Relaxed surfaces of CaFeO4 (I41/amd)

Miller indices refer to the conventional cell with roughly a = 7.2 Å, c = 6.3 Å. A slab's termination, or an adsorbate's site, needn't be the most stable one. Unless it was free, the lattice is the bulk crystal's, which may come from another functional.

A (211) slab (8 Ca, 8 Fe and 32 O atoms, net moment 1 μB), relaxed in r2SCAN with the first 16 atoms held:
48
Lattice="5.9839 0 0 -1.1754 9.456 0 0 0 26.1086" pbc="T T F"
O 0.437 7.139 11.207
Ca 2.297 8.738 11.261
Ca 2.084 2.896 11.978
O 3.944 4.495 12.032
O 1.783 0.504 12.435
O 0.952 4.895 12.652
Fe 0.695 6.51 12.696
O 3.988 9.302 12.859
O 1.996 7.333 13.249
Fe 0.481 0.668 13.413
O 0.223 2.284 13.456
O -0.607 6.674 13.674
O 3.215 2.683 14.077
Ca 5.076 4.282 14.13
Ca 3.687 7.897 14.848
O 0.738 0.04 14.902
O -0.126 5.943 7.361
O 1.903 2.029 7.648
O 1.041 6.103 7.997
Ca 0.646 3.806 8.312
O 4.583 2.082 8.51
Fe 2.601 1.461 9.047
Ca -0.447 7.552 9.144
O 1.143 9.226 9.18
O 5.096 4.907 9.658
Fe 5.226 1.497 9.924
O 2.488 4.251 9.892
O 4.23 9.314 9.892
O 0.829 2.169 10.086
Fe 3.734 5.12 10.523
O 3.464 6.732 10.477
O 3.612 1.586 10.714
O 3.595 5.604 15.376
O 3.729 0.437 15.57
Fe 3.416 2.04 15.591
O 0.351 5.003 15.995
Fe 1.966 5.677 16.127
O 1.783 7.351 16.119
O 4.672 2.858 16.256
O 2.064 2.11 16.541
Ca 0.545 9.013 16.842
O 4.85 7.443 16.926
Fe 4.562 5.738 17.053
O 2.602 4.958 17.537
Ca 0.671 3.549 17.753
O 5.289 5.195 18.451
O 1.147 0.447 19.069
O 0.604 1.578 19.197

A (100) slab (6 Ca, 6 Fe and 24 O atoms), relaxed in r2SCAN:
36
Lattice="6.1939 0 0 0 7.241 0 0 0 24.838" pbc="T T F"
O 2.887 1.81 7.511
O 3.308 5.431 7.511
O 4.951 0.527 8.718
Fe 3.913 1.81 8.747
O 4.951 3.094 8.718
O 1.243 4.147 8.717
Fe 2.281 5.431 8.746
O 1.243 6.714 8.717
Ca 0.844 1.81 8.88
Ca 5.35 5.431 8.879
O 2.943 1.81 10.081
O 3.251 5.431 10.081
O 0.263 1.81 11.138
O 5.931 5.431 11.137
O 4.436 0.519 12.419
Ca 2.358 1.81 12.419
Fe 5.439 1.81 12.419
O 4.436 3.101 12.419
O 1.758 4.14 12.419
Fe 0.756 5.431 12.419
Ca 3.837 5.431 12.419
O 1.758 6.722 12.419
O 0.263 1.81 13.7
O 5.931 5.431 13.7
O 2.943 1.81 14.757
O 3.251 5.431 14.757
Ca 0.844 1.81 15.958
Ca 5.35 5.431 15.958
O 4.951 0.527 16.12
Fe 3.913 1.81 16.091
O 4.951 3.094 16.12
O 1.243 4.147 16.121
Fe 2.281 5.431 16.091
O 1.243 6.714 16.121
O 2.887 1.81 17.327
O 3.308 5.431 17.327

A (112) slab (8 Ca, 8 Fe and 32 O atoms), relaxed in r2SCAN with the first 16 atoms held:
48
Lattice="5.9839 0 0 0 10.2403 0 0 0 25.6197" pbc="T T F"
O 0.578 0.369 11.475
O 1.452 4.751 11.495
O 4.444 5.489 11.495
O 3.57 9.871 11.475
O 5.003 2.191 12.418
O 2.011 8.049 12.418
Fe 0.321 1.28 12.81
Ca 3.313 3.84 12.81
Ca 0.321 6.4 12.81
Fe 3.313 8.96 12.81
O 1.622 2.191 13.202
O 4.614 8.049 13.202
O 0.063 0.369 14.145
O 5.173 4.751 14.125
O 2.181 5.489 14.125
O 3.055 9.871 14.145
O 1.63 6.676 7.18
O 1.204 7.7 7.651
O 2.071 3.645 8.261
O 3.324 1.313 8.432
Ca 4.304 3.524 8.476
Fe 1.679 1.822 8.691
O 0.844 0.324 8.815
O 5.119 5.578 8.895
O 0.251 2.739 9.599
O 3.284 7.268 9.802
Fe 1.699 3.903 10.062
Ca 4.784 1.073 10.219
Fe 4.639 6.464 10.184
Ca 1.669 8.904 10.197
O 3.202 3.103 10.518
O 5.863 7.494 10.596
O 3.756 2.745 15.023
O 0.432 7.137 15.102
Ca 1.964 1.337 15.422
Fe 4.978 3.777 15.436
Ca 4.832 9.168 15.401
Fe 1.934 6.336 15.558
O 0.351 2.974 15.82
O 3.381 7.501 16.021
O 4.495 4.663 16.724
O 2.787 9.916 16.804
Fe 1.953 8.417 16.929
Ca 5.312 6.715 17.144
O 0.307 8.927 17.189
O 1.562 6.594 17.359
O 2.447 2.541 17.965
O 2.011 3.549 18.459

A (310) slab (10 Ca, 10 Fe and 40 O atoms), relaxed in r2SCAN:
60
Lattice="6.1939 0 0 -3.097 11.4491 0 0 0 27.7688" pbc="T T F"
O -0.354 8.253 7.521
O 1.797 9.724 8.29
O 0.158 4.691 8.662
Fe 0.724 8.576 8.687
Ca 3.824 8.477 8.881
O 1.712 7.294 9.072
O 4.273 6.285 9.391
O -0.206 1.259 9.813
Fe -0.86 5.093 9.835
Ca 2.202 5.156 9.958
O -0.264 9.004 9.955
O 4.302 3.869 10.222
O 1.842 2.889 10.524
Fe 0.818 1.68 10.979
O 3.324 9.301 10.974
Ca 3.939 1.729 11.098
O 0.104 5.523 11.099
O 1.87 0.47 11.368
O 1.33 10.952 11.785
O 2.812 5.886 12.095
Ca -0.772 9.731 12.141
O -0.149 2.122 12.237
Fe 2.319 9.72 12.198
O 1.302 8.507 12.608
O -1.36 7.512 12.899
O 3.374 2.466 13.237
Ca 0.723 6.296 13.315
Fe 3.835 6.287 13.31
O 3.338 10.129 13.406
O -1.351 5.067 13.721
O 1.354 4.092 14.05
O -0.239 10.475 14.361
Ca -0.72 2.862 14.453
Fe 2.362 2.871 14.458
O 2.823 6.696 14.53
O 1.363 1.646 14.866
O 4.895 0.65 15.155
O 0.151 7.038 15.53
Ca -2.323 10.876 15.624
Fe 0.781 10.887 15.567
O 3.385 3.269 15.674
O 1.769 9.655 15.983
O -1.868 8.689 16.403
O -0.101 3.632 16.67
Ca 2.258 7.43 16.669
Fe -0.815 7.478 16.789
O -0.224 11.308 16.791
O 4.355 6.268 17.242
O 1.895 5.288 17.544
O 0.267 0.158 17.809
Ca 3.995 4.002 17.81
Fe 0.863 4.065 17.933
O 0.209 7.898 17.955
O 1.924 2.874 18.379
O 4.485 1.864 18.698
Ca 2.373 0.68 18.885
Fe 5.473 0.581 19.078
O -0.155 4.47 19.105
O 1.303 10.881 19.471
O 0.357 0.9 20.246

A (101) slab (6 Ca, 6 Fe and 24 O atoms), relaxed in r2SCAN:
36
Lattice="5.9839 0 0 -1.6028 5.7653 0 0 0 31.1721" pbc="T T F"
O 5.111 2.937 7.567
Fe 4.778 3.19 9.081
O 3.488 4.17 9.266
O 4.53 1.738 9.906
O 0.127 3.818 9.906
Ca 1.879 5.393 10.273
Ca 0.225 2.103 11.53
O 2.018 3.668 11.945
O 3.578 5.721 11.945
O 2.151 0.639 12.111
O 4.619 3.311 12.643
Fe 3.318 4.299 12.706
Fe 1.951 0.791 13.738
O 0.655 1.776 13.906
O 3.071 4.487 14.309
O 3.265 1.407 14.498
O 0.107 5.126 14.498
Ca 4.941 3.066 15.021
Ca 1.898 5.379 16.152
O 5.177 1.273 16.675
O 0.748 3.319 16.675
O 3.768 3.957 16.864
O 1.803 0.903 17.267
Fe 0.507 1.889 17.435
Fe 3.521 4.145 18.466
O 2.22 5.134 18.53
O 0.308 2.04 19.062
O 3.261 2.724 19.228
O -1.163 4.776 19.228
Ca 2.233 0.577 19.642
Ca 4.96 3.052 20.9
O 3.912 0.942 21.267
O 0.728 4.627 21.267
O 3.35 4.275 21.906
Fe 2.061 5.255 22.092
O 1.729 5.507 23.606

A (213) slab (12 Ca, 12 Fe and 48 O atoms, net moment 2.5 μB), relaxed in r2SCAN:
72
Lattice="5.9839 0 0 -1.6028 15.5874 0 0 0 25.2414" pbc="T T F"
O 2.957 13.017 7.268
O 3.071 4.666 7.459
O 4.303 4.646 7.847
Ca 1.43 11.401 7.905
O 1.55 1.86 8.069
O -0.291 12.823 8.127
Fe 4.208 13.536 8.163
O 0.455 9.438 8.549
Fe 2.805 1.068 8.719
O 3.325 10.302 8.815
O 4.293 1.734 8.962
Ca -0.031 3.234 9.064
O 4.793 7.478 9.244
O 4.051 14.485 9.49
Ca 3.139 5.927 9.555
Fe 0.09 8.352 9.697
O 1.038 15.323 9.653
O 1.387 7.35 9.983
O 1.779 11.894 10.1
O 1.892 4.008 10.322
Fe 3.099 10.907 10.295
O 4.92 4.718 10.567
Ca 0.038 13.453 10.62
O 4.408 11.739 10.817
Ca 4.652 0.33 11.042
O 0.41 2.03 11.05
O -0.133 9.048 11.177
O 2.853 9.756 11.429
Fe 1.712 2.908 11.545
O 3.038 1.98 11.754
O 3.395 6.35 11.854
Fe 4.709 5.391 12.055
O 1.889 14.142 12.067
O -1.086 14.785 12.256
Ca 1.647 7.97 12.395
O 0.04 6.216 12.54
O 0.359 12.167 12.713
Ca 4.734 10.418 12.866
O 1.479 3.597 13.004
O 4.487 4.247 13.197
Fe 1.671 12.994 13.207
O 2.989 12.038 13.405
O 4.946 0.819 13.508
Fe -1.316 15.476 13.714
O 3.528 8.63 13.832
O 0.527 9.334 14.082
O 1.59 0.765 14.208
Ca 3.328 2.467 14.218
O 1.975 6.644 14.438
Ca 0.361 4.931 14.642
O 1.458 13.654 14.703
O 4.487 14.375 14.934
Fe 3.282 7.476 14.963
O 4.604 6.491 15.157
O -0.988 11.036 15.278
O 5.344 3.061 15.606
Fe 0.306 10.03 15.563
Ca 3.238 12.456 15.706
O 2.33 3.9 15.771
O 1.591 10.899 16.016
Ca 0.43 15.148 16.194
O 3.687 1.067 16.297
O 3.053 8.077 16.444
Fe 5.177 1.729 16.539
O -0.062 8.945 16.711
Fe 2.173 4.848 17.098
O 0.688 5.562 17.132
O 0.445 0.93 17.187
Ca 4.95 6.982 17.354
O 2.078 13.756 17.412
O 3.301 13.681 17.819
O 3.424 5.366 17.993

A (301) slab (10 Ca, 10 Fe and 40 O atoms), relaxed in r2SCAN:
60
Lattice="7.241 0 0 -3.6205 9.9714 0 0 0 28.8361" pbc="T T F"
O -1.81 9.269 7.487
Fe -1.81 8.872 9.01
O -0.491 7.879 9.382
O 4.111 7.879 9.382
Ca 1.81 7.417 9.741
O 1.81 3.242 9.846
O 5.431 3.697 9.806
O 1.81 0.2 9.979
Ca -1.81 6.103 10.335
O 0.533 5.573 10.352
O 3.088 5.573 10.352
Fe 1.81 4.583 10.712
Fe 5.431 3.183 11.324
O -0.532 2.19 11.661
O 4.152 2.19 11.661
Ca 1.81 1.71 11.751
O 1.81 8.017 11.937
O 5.431 4.548 12.247
O 1.81 4.118 12.285
O -1.81 7.445 12.25
Ca 5.431 0.402 12.58
O -3.107 9.794 12.699
O -0.513 9.794 12.699
Fe -1.81 8.867 13.067
Fe 1.81 7.413 13.477
O 0.523 6.469 13.801
O 3.097 6.469 13.801
O 1.81 2.117 14.204
Ca -1.81 5.997 14.2
O 1.81 8.779 14.378
O 5.431 1.737 14.456
Ca 1.81 4.519 14.636
O -1.81 8.398 14.633
O -0.523 4.047 15.033
O 4.144 4.047 15.033
Fe 5.431 3.103 15.357
Fe 1.81 1.649 15.77
O 0.513 0.723 16.139
O 3.107 0.723 16.139
Ca 5.431 0.142 16.254
O 1.81 3.072 16.586
O 1.81 5.967 16.588
O -1.81 6.398 16.551
O 5.431 2.499 16.898
Ca -1.81 8.807 17.086
O 0.532 8.325 17.172
O 3.089 8.325 17.172
Fe 1.81 7.332 17.509
Fe -1.81 5.933 18.124
Ca 1.81 4.412 18.502
O -0.533 4.943 18.485
O 4.153 4.943 18.485
O 1.81 0.344 18.862
O 1.81 6.819 19.028
O -1.81 7.274 18.99
Ca 5.431 3.099 19.095
O 0.491 2.638 19.456
O 3.13 2.638 19.456
Fe 1.81 1.644 19.828
O 1.81 1.25 21.353

A (112) slab (8 Ca, 8 Fe and 32 O atoms, net moment 1.7 μB), relaxed in r2SCAN with the first 18 atoms held:
48
Lattice="5.9839 0 0 0 10.2403 0 0 0 24.6962" pbc="T T F"
O 3.614 2.929 11.103
O 0.622 7.311 11.103
Ca 1.923 1.28 11.495
Fe 4.915 3.84 11.495
Fe 1.923 6.4 11.495
Ca 4.915 8.96 11.495
O 0.233 2.929 11.886
O 3.225 7.311 11.886
O 3.784 0.369 12.81
O 4.658 4.751 12.829
O 1.666 5.489 12.829
O 0.792 9.871 12.81
O 2.225 2.191 13.753
O 5.216 8.049 13.753
Fe 3.526 1.28 14.145
Ca 0.534 3.84 14.145
Ca 3.526 6.4 14.145
Fe 0.534 8.96 14.145
O 4.946 5.705 6.99
O 3.829 5.179 7.071
O 0.604 0.297 7.701
O 3.586 9.931 7.697
O 5.028 2.321 8.439
O 2.038 7.898 8.443
Fe 0.248 1.297 8.86
Fe 3.231 8.938 8.862
Ca 3.287 3.611 8.985
Ca 0.269 6.631 8.982
O 1.595 2.218 9.277
O 4.588 8.039 9.295
O 5.137 4.759 10.146
O 2.138 5.479 10.144
O 5.944 0.502 10.29
O 2.939 9.74 10.287
O 4.842 2.218 14.486
O 1.85 8.022 14.486
O 2.565 4.705 15.467
O 5.557 5.536 15.467
O 3.356 0.399 15.558
O 0.364 9.842 15.557
O 0.961 2.796 16.533
O 3.952 7.445 16.533
Ca 5.213 1.457 16.557
Fe 2.43 3.551 16.618
Fe 5.422 6.69 16.618
Ca 2.222 8.784 16.557
O 3.676 2.886 17.438
O 0.684 7.355 17.438

A (312) slab (12 Ca, 12 Fe and 48 O atoms, net moment 0.5 μB), relaxed in r2SCAN with the first 38 atoms held:
72
Lattice="5.9839 0 0 0.4274 14.7384 0 0 0 29.2324" pbc="T T F"
O 1.783 2.889 11.848
O 5.377 9.182 11.861
O 5.163 2.325 12.392
O 0.223 4.833 12.503
O 5.547 12.188 12.516
Fe 0.481 3.24 12.775
Ca 5.076 6.925 12.775
Ca 3.687 10.609 12.775
Fe 2.297 14.294 12.775
O 3.215 5.346 13.034
O 2.555 12.701 13.047
O 3.172 0.47 13.158
O 3.385 8.352 13.689
O 0.996 14.645 13.702
O 0.782 7.789 14.233
O 1.826 10.296 14.344
O 0.738 2.913 14.358
Ca 4.862 1.334 14.616
Fe 3.473 5.019 14.616
Fe 2.084 8.703 14.616
Ca 0.695 12.388 14.616
O 3.73 3.426 14.888
O 4.818 10.809 14.875
O 4.775 5.933 14.999
O 2.171 5.37 15.544
O 4.988 13.815 15.53
O 2.385 13.252 16.074
O 3.002 1.021 16.185
O 2.341 8.376 16.199
Ca 1.87 3.113 16.457
Ca 0.481 6.797 16.457
Fe 5.076 10.482 16.457
Fe 3.687 14.167 16.457
O 5.994 1.534 16.716
O 5.333 8.889 16.73
O 0.393 11.397 16.841
O 0.18 4.54 17.371
O 3.774 10.833 17.385
O 4.519 4.008 7.564
Fe 4.916 3.56 9.024
O 4.892 1.866 9.149
O 0.541 9.356 9.343
Ca 0.244 0.113 9.514
O 0.404 4.106 9.457
Ca 2.076 11.029 9.618
O 0.571 12.628 9.681
O 3.752 3.968 10.142
O 3.963 11.648 10.585
O 4.925 14.278 10.701
Fe 0.673 8.794 10.889
Fe 5.284 12.645 10.929
Ca 1.91 5.101 10.956
Ca 3.498 1.604 11.086
O 0.76 7.109 11.066
O 1.668 0.019 11.17
O 2.046 9.659 11.348
O 3.574 4.014 17.817
O 4.576 6.487 17.932
O 3.932 13.816 18.009
Ca 2.079 12.215 18.201
Fe 0.235 1.123 18.302
Fe 4.834 4.886 18.3
Ca 3.517 8.565 18.274
O 0.966 14.284 18.472
O 1.537 1.987 18.669
O 1.359 7.635 18.672
O 4.989 1.601 19.148
O 1.891 10.095 19.258
O 5.319 9.189 19.596
Fe 0.904 8.828 19.741
O 5.149 4.714 19.824
O 1.287 8.399 21.203

A (110) slab (4 Ca, 4 Fe and 16 O atoms), relaxed in r2SCAN:
24
Lattice="5.9839 0 0 -2.7783 5.2999 0 0 0 24.5224" pbc="T T F"
O 0.533 0.024 7.473
O 4.062 2.626 7.473
Fe -2.084 3.975 8.357
Ca 2.297 1.325 8.561
O 2.56 3.623 9.277
O -0.743 4.326 9.277
O 3.981 0.946 10.101
O 0.614 1.704 10.101
Ca 0.908 3.975 10.942
Fe -0.695 1.325 11.011
O -0.939 2.659 11.918
O 2.756 5.291 11.918
O 2.053 2.659 12.604
O -0.236 5.291 12.604
Fe 2.297 1.325 13.511
Ca -2.084 3.975 13.58
O 0.989 0.946 14.422
O 3.606 1.704 14.422
O -0.432 3.623 15.245
O 2.249 4.327 15.245
Ca -0.695 1.325 15.961
Fe 0.908 3.975 16.165
O 3.524 0.024 17.049
O 1.07 2.626 17.049
